Relaxed structures from a DFT study of interstitial H near the interface of SiO2 on the polar faces of GaN

They can include metastable forms and reference structures, such as a clean host or a free molecule. Learned potentials proposed many of the starting structures, and made any amorphous part.

A periodic cell (Ga158H13N150O146Si66, charge +1), relaxed in HSE06:
533
Lattice="11.0371 11.4701 0 -11.9201 11.4701 0 0.483 -0.349 25.1699" pbc="T T T"
N -9.173 8.865 0.434
N 2.311 8.854 0.45
N -3.014 7.222 0.511
N -3.469 18.7 0.504
N -6.877 11.13 0.607
N -2.102 4.197 0.702
N 3.23 5.742 0.716
N 0.121 6.486 0.718
N -6.062 8.029 0.691
N 5.405 8.029 0.691
N 4.599 11.122 0.679
N -2.53 15.671 0.692
N -5.666 16.363 0.742
N 5.806 16.368 0.748
N 2.786 17.221 0.722
N -0.321 17.967 0.721
N -0.761 9.575 0.831
N -3.747 10.374 0.846
N 7.71 10.381 0.847
N 1.484 11.939 0.831
N 0.578 14.953 0.848
N -1.213 21.051 0.825
N -1.166 1.203 0.913
N 1.011 3.479 0.857
N -10.028 11.945 0.851
N -1.58 12.674 0.894
N -4.711 13.41 0.896
N 6.752 13.406 0.911
N 3.663 14.192 0.942
N -7.804 14.202 0.965
Ga -7.402 9.367 1.22
Ga -3.461 5.453 1.274
Ga 1.881 7.061 1.274
Ga -1.218 7.746 1.26
Ga -4.274 8.57 1.328
Ga 7.196 8.563 1.331
Ga 4.063 9.333 1.266
Ga -10.449 10.104 1.319
Ga 1.035 10.093 1.323
Ga -3.902 16.916 1.26
Ga 1.439 18.552 1.27
Ga -1.666 19.221 1.256
Ga -2.499 2.45 1.448
Ga 2.768 4.002 1.438
Ga -0.356 4.748 1.371
Ga 5.003 6.207 1.374
Ga -5.156 11.6 1.389
Ga -8.197 12.365 1.357
Ga 3.278 12.37 1.405
Ga -2.928 13.915 1.427
Ga 2.326 15.484 1.439
Ga -0.793 16.225 1.365
Ga 4.557 17.697 1.38
Ga 0.566 1.715 1.506
Ga -2.013 10.907 1.492
Ga 9.457 10.903 1.498
Ga 6.337 11.606 1.452
Ga 0.143 13.185 1.493
Ga -6.034 14.666 1.524
Ga 5.434 14.673 1.528
N -1.226 7.785 3.244
N -7.387 9.329 3.217
N 4.09 9.326 3.24
N -3.859 16.977 3.248
N 1.457 18.529 3.248
N -1.671 19.257 3.241
N -0.334 4.733 3.322
N -3.421 5.507 3.256
N -6.492 6.269 3.314
N 4.987 6.267 3.311
N 1.898 7.055 3.251
N -4.287 8.549 3.277
N 7.188 8.55 3.279
N -10.458 10.08 3.278
N 1.026 10.082 3.28
N -5.166 11.602 3.344
N -8.241 12.37 3.332
N -0.77 16.204 3.317
N 0.581 1.687 3.422
N -2.529 2.449 3.394
N 2.767 3.987 3.368
N -2.056 10.859 3.412
N 9.415 10.855 3.417
N 6.311 11.602 3.379
N 3.24 12.373 3.352
N 0.151 13.156 3.41
N -2.962 13.918 3.378
N -6.049 14.672 3.434
N 5.423 14.673 3.435
N 2.33 15.458 3.365
Ga 0.119 6.531 3.909
Ga -2.972 7.273 3.938
Ga -6.064 8.064 3.924
Ga 5.417 8.053 3.934
Ga -9.129 8.828 3.93
Ga 2.342 8.82 3.942
Ga -0.737 9.551 3.947
Ga 2.774 17.254 3.95
Ga -0.322 18.004 3.903
Ga -3.413 18.739 3.935
Ga -1.177 21.02 3.947
Ga -1.19 1.18 4.029
Ga 1.001 3.483 3.999
Ga -2.104 4.253 3.969
Ga -5.164 5.011 3.984
Ga 3.217 5.778 3.95
Ga -3.84 10.328 3.969
Ga 7.642 10.32 3.988
Ga -6.933 11.09 3.959
Ga 4.543 11.086 3.986
Ga -10.008 11.856 3.966
Ga 1.466 11.855 3.979
Ga -1.627 12.652 4.02
Ga -4.724 13.381 4.005
Ga 6.75 13.391 4.026
Ga -7.834 14.159 4.001
Ga 3.643 14.167 4.018
Ga 0.56 14.954 3.995
Ga -2.544 15.72 3.958
Ga -5.602 16.476 3.977
N 0.997 3.468 5.927
N -2.109 4.251 5.915
N -5.175 5.008 5.926
N 3.229 5.768 5.893
N 0.126 6.527 5.876
N -2.974 7.282 5.897
N -6.053 8.056 5.892
N 5.426 8.054 5.899
N -9.128 8.833 5.889
N 2.349 8.832 5.897
N -0.73 9.561 5.896
N -3.841 10.328 5.921
N 7.636 10.326 5.934
N -6.932 11.094 5.92
N 4.544 11.093 5.936
N -10.026 11.856 5.916
N 1.453 11.855 5.923
N -4.744 13.391 5.938
N -7.842 14.169 5.948
N 0.557 14.937 5.923
N -2.549 15.72 5.906
N -5.615 16.478 5.921
N 2.786 17.239 5.891
N -0.315 17.998 5.872
N -3.416 18.752 5.895
N -1.173 21.032 5.897
N -1.631 12.639 5.963
N 9.843 12.638 5.971
N 6.731 13.394 5.953
N 3.636 14.17 5.958
Ga -0.331 4.736 6.532
Ga 1.905 7.04 6.507
Ga -1.209 7.795 6.536
Ga -2.063 10.824 6.542
Ga 9.417 10.823 6.549
Ga -2.98 13.928 6.533
Ga 8.499 13.929 6.542
Ga -0.773 16.207 6.526
Ga 1.463 18.514 6.502
Ga -1.65 19.265 6.534
Ga 0.595 1.677 6.565
Ga 2.751 3.998 6.554
Ga -3.426 5.515 6.593
Ga 4.984 6.273 6.572
Ga 7.189 8.548 6.574
Ga -4.291 8.553 6.567
Ga -7.366 9.316 6.57
Ga 4.111 9.311 6.58
Ga 1.013 10.084 6.578
Ga -5.164 11.604 6.562
Ga 6.315 11.604 6.574
Ga -8.269 12.367 6.551
Ga 3.208 12.369 6.564
Ga 0.152 13.149 6.567
Ga -6.061 14.691 6.55
Ga 5.416 14.696 6.564
Ga 2.306 15.472 6.558
Ga -3.867 16.983 6.588
Ga 4.541 17.749 6.57
Ga 0.574 21.555 6.572
N 1.926 7.045 8.432
N 1.484 18.516 8.428
N 0.606 1.668 8.519
N 2.717 4.011 8.492
N -0.34 4.716 8.472
N 4.988 6.271 8.531
N -1.218 7.798 8.488
N -4.282 8.557 8.53
N 7.196 8.556 8.534
N -7.353 9.315 8.543
N 4.126 9.314 8.55
N 1.014 10.092 8.549
N -2.045 10.811 8.489
N 9.434 10.81 8.494
N -5.156 11.609 8.516
N 6.322 11.609 8.525
N -8.279 12.372 8.5
N 3.199 12.372 8.509
N 0.164 13.139 8.52
N -2.999 13.924 8.458
N 8.479 13.925 8.465
N -6.077 14.699 8.496
N 5.401 14.701 8.506
N 2.274 15.482 8.495
N -0.781 16.186 8.468
N -3.889 16.979 8.549
N 4.546 17.743 8.531
N -1.659 19.268 8.486
N 0.573 21.562 8.545
N -3.449 5.51 8.554
Ga 0.156 6.52 9
Ga -1.654 12.643 9.009
Ga 9.827 12.643 9.011
Ga -0.285 17.99 8.997
Ga -2.108 4.222 9.128
Ga 2.33 8.794 9.14
Ga -6.933 11.133 9.116
Ga 4.545 11.132 9.123
Ga -4.757 13.418 9.122
Ga 6.722 13.42 9.13
Ga -7.871 14.198 9.055
Ga 3.605 14.2 9.062
Ga -2.549 15.691 9.123
Ga 1.89 20.266 9.136
Ga 0.975 3.46 9.181
Ga 3.213 5.771 9.174
Ga -2.969 7.284 9.196
Ga -6.019 8.026 9.201
Ga 5.461 8.023 9.204
Ga -0.734 9.543 9.204
Ga -3.806 10.342 9.16
Ga 7.674 10.34 9.164
Ga -10.013 11.865 9.221
Ga 1.463 11.865 9.226
Ga 0.532 14.931 9.184
Ga -5.657 16.454 9.236
Ga 5.82 16.458 9.241
Ga 2.771 17.244 9.174
Ga -3.409 18.752 9.194
Ga -1.172 21.012 9.203
N 0.217 6.52 10.865
N -1.689 12.654 10.884
N 9.79 12.654 10.886
N -7.936 14.229 10.937
N 3.542 14.229 10.944
N -0.223 17.99 10.862
N -2.127 4.206 11.064
N 3.224 5.766 11.095
N 2.371 8.801 11.086
N -3.74 10.369 11.106
N 7.74 10.369 11.108
N 4.531 11.15 11.103
N -6.947 11.151 11.096
N -4.799 13.426 11.069
N 6.68 13.427 11.076
N -2.567 15.676 11.06
N 2.782 17.236 11.095
N 1.93 20.271 11.083
N 0.894 3.43 11.201
N -2.973 7.27 11.173
N -5.998 8.051 11.219
N 5.482 8.05 11.22
N -0.691 9.486 11.241
N 0.452 14.9 11.204
N -5.707 16.425 11.248
N -3.413 18.738 11.169
N -1.131 20.955 11.239
N -9.993 11.875 11.277
N 1.484 11.876 11.28
N 5.77 16.428 11.254
Ga -7.353 9.342 11.459
Ga 4.126 9.339 11.462
Ga -0.379 4.842 11.6
Ga -0.822 16.313 11.599
Ga 0.434 1.574 11.688
Ga -1.135 7.596 11.662
Ga -1.943 10.908 11.668
Ga 9.538 10.907 11.668
Ga -5.124 11.63 11.687
Ga 6.355 11.63 11.689
Ga -8.175 12.518 11.724
Ga 3.301 12.517 11.727
Ga -0.011 13.044 11.692
Ga -3.002 13.885 11.652
Ga 8.478 13.885 11.657
Ga -6.205 14.588 11.714
Ga 5.273 14.59 11.718
Ga -1.575 19.066 11.661
Ga 2.713 3.998 11.779
Ga -3.463 5.45 11.768
Ga 1.89 6.999 11.776
Ga 2.27 15.47 11.784
Ga -3.903 16.918 11.764
Ga 1.449 18.471 11.774
Ga -4.212 8.622 11.877
Ga 7.27 8.619 11.873
Ga 1.091 10.032 11.914
Ga 0.651 21.502 11.913
Ga 4.909 6.267 11.955
Ga 4.465 17.741 11.958
O -0.856 6.036 13.055
O -1.298 17.511 13.052
O -0.97 11.801 13.172
O 10.513 11.797 13.172
O -7.051 13.524 13.197
O 4.427 13.521 13.202
H 2.721 3.931 13.309
H 1.669 6.938 13.289
H 2.28 15.404 13.314
H 1.23 18.405 13.287
O -5.284 11.315 13.428
O 6.204 11.313 13.43
O -2.978 13.467 13.415
O 8.504 13.462 13.418
O -3.297 5.301 13.557
O -3.737 16.772 13.554
O -4.086 8.953 13.667
O 7.409 8.95 13.662
O -10.012 9.756 13.657
O 1.473 9.764 13.659
O 4.775 6.386 13.78
O 4.32 17.864 13.783
Si -1.88 5.573 14.243
Si -2.103 12.402 14.238
Si 9.383 12.399 14.239
Si -2.321 17.047 14.241
Si -4.416 10.369 14.387
Si 7.078 10.364 14.381
O -2.991 11.13 14.73
O 8.496 11.127 14.737
Si -6.981 13.887 14.803
Si 4.5 13.888 14.806
O 3.137 8.063 14.935
Si 2.371 9.482 14.948
O -5.878 15.093 14.885
O 5.597 15.099 14.885
O -1.348 4.249 14.975
Si -9.121 9.482 14.953
O -7.946 10.611 14.971
O 3.54 10.62 14.973
O -1.782 15.724 14.971
O 2.671 19.525 14.953
Si 3.915 6.659 15.118
Si 3.466 18.132 15.126
O 2.804 5.472 15.312
O -1.871 6.817 15.279
O -8.43 14.375 15.323
O 3.052 14.365 15.339
O 2.369 16.933 15.332
O -2.315 18.292 15.276
O -0.899 1.676 15.456
O -1.347 13.149 15.454
O 0.966 3.497 15.695
O -5.383 10.246 15.696
O 6.108 10.237 15.688
O -6.522 12.656 15.728
O 4.973 12.658 15.73
O 0.527 14.959 15.696
Si -0.598 3.196 15.936
Si 2.479 4.014 15.927
Si -1.041 14.668 15.935
Si 2.037 15.475 15.938
O -4.122 5.824 16.038
Si -6.754 11.068 15.972
Si 4.745 11.068 15.955
O -4.56 17.289 16.037
Si -5.156 15.764 16.173
Si 6.318 15.772 16.171
O 1.51 9.572 16.3
O 1.043 21.05 16.297
Si -2.974 6.927 16.44
Si -3.416 18.394 16.44
O -6.704 6.765 16.535
O 4.773 6.758 16.533
O -3.309 8.501 16.667
O 8.162 8.499 16.671
O -4.03 14.748 16.713
O 7.441 14.751 16.712
O -1.005 9.856 16.855
O -1.463 21.341 16.876
O -6.304 15.895 17.312
O 5.17 15.899 17.311
O -1.149 3.322 17.474
O 2.619 4.11 17.51
Si -2.483 9.635 17.49
Si 0.466 9.576 17.499
Si 8.98 9.633 17.498
O -7.244 10.793 17.488
O 4.281 10.79 17.484
O -1.585 14.8 17.473
O 2.167 15.559 17.527
Si 0.017 21.063 17.511
O 8.043 10.944 17.701
O -3.393 10.956 17.687
Si 5.26 5.916 17.852
O -2.38 6.447 17.866
Si 4.817 17.393 17.853
O -2.818 17.924 17.867
Si -2.676 3.19 18.047
Si -3.113 14.656 18.052
O 0.511 8.151 18.291
O 0.062 19.64 18.308
O -10.608 10.796 18.532
O 0.882 10.774 18.529
O -4.891 6.411 18.693
O 6.59 6.414 18.687
O -3.362 13.274 18.831
O 8.095 13.275 18.828
Si 2.74 4.853 18.916
O 4.055 5.807 18.918
Si 2.29 16.333 18.918
O 3.607 17.278 18.914
O -2.118 9.188 19.009
O 9.333 9.201 19.024
Si -7.058 11.282 19.017
Si 4.412 11.29 19.003
Si -3.932 11.775 18.994
Si 7.541 11.777 19.001
O -3.135 4.344 19.098
Si -3.358 5.953 19.061
O -3.57 15.818 19.096
Si -3.797 17.424 19.059
O 1.453 5.791 19.204
O -5.519 11.735 19.156
O 3.526 12.631 19.232
O 1 17.264 19.203
O 5.949 11.74 19.253
O -7.948 12.615 19.272
Si 0.971 7.285 19.581
Si 0.532 18.765 19.591
O 2.887 3.641 19.953
O -7.478 10.043 20.004
O 3.993 10.079 20.026
Si 0.715 11.32 20.047
O 2.458 15.124 19.971
Si -10.748 11.323 20.061
O 2.243 8.046 20.234
Si 2.65 13.558 20.238
O 1.814 19.498 20.241
O 1.637 1.384 20.295
O -3.353 11.065 20.339
O 1.181 12.861 20.254
Si -8.805 13.556 20.282
Si -2.072 10.094 20.355
Si 9.412 10.105 20.368
O 8.118 11.082 20.363
O -3.334 18.086 20.45
O -2.89 6.605 20.454
O -0.813 11.099 20.48
O 10.667 11.108 20.483
O -0.262 7.127 20.638
O -0.706 18.607 20.648
Si -8.628 9.362 20.934
Si 2.826 9.373 20.931
O -9.833 10.434 21.044
O 1.648 10.469 21.052
Si -1.722 7.355 21.287
Si -2.17 18.833 21.289
O -2.012 8.94 21.469
O -2.462 20.42 21.477
O 3.51 13.582 21.625
O -7.964 13.652 21.656
H 5.949 11.578 21.759
O -6.564 11.514 22.346
O 5.129 11.542 22.275
O -8.245 8.926 22.461
O 3.234 8.97 22.457
O -1.825 6.759 22.817
Si -7.094 12.949 22.8
Si 4.413 12.992 22.776
O -2.29 18.245 22.819
O -5.746 8.964 23.415
O 5.663 8.989 23.427
O 4.956 4.531 23.486
O -0.42 4.586 23.539
O 1.171 7.598 23.497
O 5.614 13.725 23.524
O 4.463 15.909 23.524
O -0.862 16.101 23.531
O 0.683 19.13 23.522
O -1.707 2.228 23.629
O -3.112 4.407 23.622
O 2.345 5.007 23.575
O 6.957 6.595 23.65
O -5.896 13.726 23.572
O -2.066 13.718 23.603
O -3.551 15.874 23.631
O 1.894 16.52 23.569
O 1.123 1.193 23.745
O -4.491 6.566 23.667
O 0.767 12.646 23.727
O 4.244 6.937 23.809
O -3.152 8.653 23.835
Si 2.312 8.664 23.785
O 8.277 8.661 23.833
Ga -5.862 10.706 23.782
O -1.551 10.671 23.832
O 9.882 10.678 23.823
O -4.119 11.233 23.811
O 7.307 11.218 23.789
O 3.394 12.233 23.829
O 3.863 18.369 23.796
Si 1.849 20.183 23.78
Ga 0.782 5.865 23.932
Si -2.938 7.071 23.944
O 1.61 10.143 23.898
O -9.829 10.211 23.875
O -8.224 12.514 23.947
Ga 0.331 17.383 23.932
Si -3.409 18.547 23.94
Si -1.687 3.768 24.05
Ga 5.584 10.675 23.968
Si -2.112 15.253 24.038
Ga -5.308 15.474 23.961
Ga 6.171 15.538 23.976
Ga -0.616 0.905 24.113
Si 3.786 5.387 24.092
Si -5.73 7.567 24.095
Si 5.714 7.571 24.096
Ga -1.005 12.374 24.092
Si 3.34 16.859 24.1
Si -3.016 10.187 24.249
Si 1.91 11.68 24.248
Si 8.431 10.187 24.254
Si -9.603 11.757 24.265
H 1.506 3.074 25.006
H -0.33 9.348 24.987
H -4.261 13.02 25.042
H 1.069 14.559 24.997
H -0.78 20.818 24.98
H 7.223 13.016 25.059
H -7.241 13.866 25.121
H 4.238 13.872 25.101
